Relaxed structures: SnSe2 on ZrSSe

In the stack, the two sheets are strained by up to about 3% to share a cell.

The stack (S7Se21Sn7Zr7), relaxed in r2SCAN+rVV10:
42
Lattice="9.995 0 0 -4.9975 8.656 0 0 0 23.6321" pbc="T T F"
S 4.283 0.826 7.02
S 0.714 2.061 7.02
S 7.139 3.296 7.02
S 3.571 4.533 7.02
S 0.001 5.771 7.018
S -3.57 7.006 7.02
S 2.855 8.245 7.02
Zr 0 0 8.388
Zr 6.425 1.237 8.384
Zr 2.856 2.473 8.385
Zr -0.713 3.709 8.387
Zr 5.711 4.946 8.385
Zr 2.142 6.184 8.387
Zr -1.429 7.419 8.386
Se 2.14 0.416 9.98
Se 8.564 1.647 9.987
Se 4.999 2.885 9.993
Se 1.426 4.122 9.994
Se -2.138 5.361 9.989
Se 4.286 6.591 9.98
Se 0.714 7.831 9.993
Se 6.022 0.995 13.454
Se -0.399 2.234 13.459
Se 3.166 3.467 13.455
Se 6.731 4.702 13.458
Se 0.309 5.939 13.454
Se 3.876 7.183 13.464
Se -2.543 8.408 13.464
Sn 0.309 0.17 15.056
Sn 3.881 1.408 15.054
Sn 7.448 2.642 15.053
Sn 1.024 3.88 15.051
Sn 4.594 5.115 15.055
Sn -1.831 6.353 15.053
Sn 1.737 7.59 15.053
Se 8.163 0.583 16.647
Se 1.739 1.819 16.646
Se 5.307 3.055 16.647
Se -1.119 4.292 16.645
Se 2.452 5.528 16.645
Se 6.021 6.765 16.646
Se -0.403 8.002 16.646
